Relaxed structures from a DFT study of the aqueous equilibrium [MoO3(OH)]⁻ + C6H6O ⇌ [MoO3(C6H5O)]⁻ + H2O; ligand, in any protonation state: phenolate

They can include metastable forms and fragments. Learned potentials proposed many of the starting structures.

A dissolved species (6 C, 5 H, 1 Mo and 4 O atoms, charge -1, singlet), relaxed in B3LYP-D4 in a continuum of water:
16
pbc="F F F"
Mo 1.328 -2.367 -1.648
O 1.329 -0.727 -0.657
C 0.43 0.073 -0.026
C -0.941 -0.228 -0.005
C -1.826 0.628 0.656
C -1.358 1.781 1.297
C 0.011 2.073 1.273
C 0.907 1.227 0.616
H -1.304 -1.129 -0.507
H -2.893 0.389 0.669
H -2.054 2.446 1.812
H 0.389 2.971 1.77
H 1.976 1.446 0.59
O 2.95 -2.663 -2.195
O 0.798 -3.677 -0.637
O 0.257 -2.244 -3.008

A dissolved species (6 C, 5 H, 1 Mo and 4 O atoms, charge -1, singlet), relaxed in B3LYP-D4 in a continuum of water:
16
pbc="F F F"
Mo -1.22 2.908 0.334
O -1.127 1.021 0.652
C -0.348 -0.025 0.272
C 0.741 0.144 -0.598
C 1.513 -0.963 -0.962
C 1.211 -2.236 -0.466
C 0.124 -2.396 0.402
C -0.656 -1.299 0.773
H 0.976 1.139 -0.984
H 2.359 -0.825 -1.64
H 1.817 -3.098 -0.754
H -0.122 -3.386 0.796
H -1.506 -1.413 1.45
O -2.574 3.534 1.225
O -1.433 3.219 -1.361
O 0.245 3.677 0.863

A dissolved species (6 C, 5 H, 1 Mo and 4 O atoms, charge -1, singlet), relaxed in B3LYP-D4 in a continuum of water:
16
pbc="F F F"
Mo 0.449 2.884 1.238
O -0.241 1.096 1.218
C -0.21 0.019 0.391
C 0.434 0.063 -0.856
C 0.441 -1.072 -1.672
C -0.188 -2.251 -1.257
C -0.829 -2.287 -0.013
C -0.844 -1.161 0.812
H 0.925 0.985 -1.178
H 0.944 -1.03 -2.641
H -0.179 -3.135 -1.898
H -1.324 -3.203 0.322
H -1.341 -1.179 1.785
O -0.229 3.8 -0.072
O 2.176 2.86 1.067
O 0.013 3.611 2.755

A dissolved species (6 C, 5 H, 1 Mo and 4 O atoms, charge -1, singlet), relaxed in B3LYP-D4 in a continuum of water:
16
pbc="F F F"
Mo -2.181 -0.05 -2.304
O -0.724 -0.756 -1.279
C 0.042 -0.377 -0.223
C 0.923 -1.32 0.33
C 1.725 -0.963 1.416
C 1.659 0.327 1.957
C 0.78 1.262 1.4
C -0.028 0.918 0.313
H 0.967 -2.323 -0.099
H 2.408 -1.702 1.843
H 2.288 0.6 2.808
H 0.719 2.272 1.813
H -0.714 1.647 -0.127
O -3.521 0.315 -1.261
O -2.645 -1.255 -3.465
O -1.698 1.404 -3.122

A dissolved species with 12 outer waters (6 C, 29 H, 1 Mo and 16 O atoms, charge -1, singlet), relaxed in B3LYP-D4 in a continuum of water:
52
pbc="F F F"
Mo 0.659 -0.667 1.236
O -0.404 -1.951 0.314
C -0.471 -2.389 -0.975
C 0.691 -2.579 -1.736
C 0.585 -3.031 -3.053
C -0.671 -3.292 -3.617
C -1.826 -3.107 -2.844
C -1.733 -2.658 -1.525
H 1.664 -2.363 -1.292
H 1.492 -3.174 -3.646
H -0.75 -3.643 -4.648
H -2.81 -3.312 -3.273
H -2.625 -2.506 -0.915
O 0.543 0.867 0.408
O 2.335 -1.159 1.285
O 0.053 -0.526 2.841
O 5.829 1.019 -0.353
H 6.52 0.902 -1.021
H 5.1 0.412 -0.638
O 3.78 -0.66 -1.08
H 3.104 -0.129 -1.564
H 3.326 -0.894 -0.241
O -3.339 -0.087 0.572
H -2.806 0.175 -0.216
H -4.239 -0.209 0.237
O -1.255 2.533 3.758
H -1.48 3.349 4.231
H -1.876 2.508 2.976
O -0.436 0.103 -3.656
H -0.482 -0.854 -3.829
H -0.65 0.528 -4.501
O -3.015 2.427 1.736
H -2.788 2.927 0.919
H -3.17 1.509 1.413
O -1.987 0.391 5.384
H -2.649 0.745 5.996
H -1.734 1.158 4.82
O 1.794 0.971 -2.127
H 1.088 0.63 -2.715
H 1.369 1.015 -1.244
O -1.656 0.994 -1.321
H -0.877 0.971 -0.724
H -1.319 0.658 -2.181
O 3.499 -2.133 3.606
H 4.365 -2.478 3.343
H 3.105 -1.794 2.77
O 1.488 2.585 3.276
H 1.756 3.503 3.43
H 0.513 2.585 3.415
O -2.349 3.581 -0.729
H -3.139 3.862 -1.215
H -2.126 2.69 -1.094

A dissolved species with 12 outer waters (6 C, 29 H, 1 Mo and 16 O atoms, charge -1, singlet), relaxed in B3LYP-D4 in a continuum of water:
52
pbc="F F F"
Mo -2.063 1.142 -0.645
O -1.203 -0.546 -0.623
C -0.437 -1.311 -1.448
C 0.21 -0.759 -2.564
C 1.005 -1.574 -3.372
C 1.159 -2.934 -3.079
C 0.501 -3.478 -1.969
C -0.3 -2.674 -1.152
H 0.091 0.303 -2.785
H 1.51 -1.139 -4.238
H 1.783 -3.568 -3.713
H 0.609 -4.54 -1.734
H -0.815 -3.087 -0.284
O -3.407 1.086 -1.756
O -0.957 2.365 -1.172
O -2.621 1.507 0.967
O 1.535 -0.507 1.396
H 0.784 -1.089 1.669
H 2.117 -1.061 0.825
O -0.511 -2.096 2.304
H -0.219 -2.54 3.113
H -1.235 -1.482 2.597
O -2.419 -0.328 3.096
H -1.885 0.212 3.723
H -2.557 0.272 2.332
O -1.171 3.221 2.689
H -1.634 2.668 2.024
H -0.236 3.298 2.377
O 1.532 3.315 2.09
H 1.756 2.592 2.723
H 1.615 2.87 1.216
O -2.807 1.79 -4.423
H -3.02 1.566 -3.492
H -2.842 0.937 -4.882
O 1.625 1.717 -0.201
H 0.768 1.946 -0.616
H 1.443 0.916 0.35
O 1.923 1.045 3.688
H 1.02 1.057 4.075
H 1.86 0.437 2.917
O -0.743 1.327 4.57
H -0.953 1.63 5.467
H -0.931 2.098 3.969
O 3.163 -1.83 -0.412
H 2.586 -2.398 -0.948
H 3.322 -1.034 -0.977
O 3.465 0.516 -1.834
H 2.809 1.033 -1.302
H 4.317 0.949 -1.672
O -3.493 -1.486 -3.102
H -3.493 -0.627 -2.635
H -2.555 -1.728 -3.147
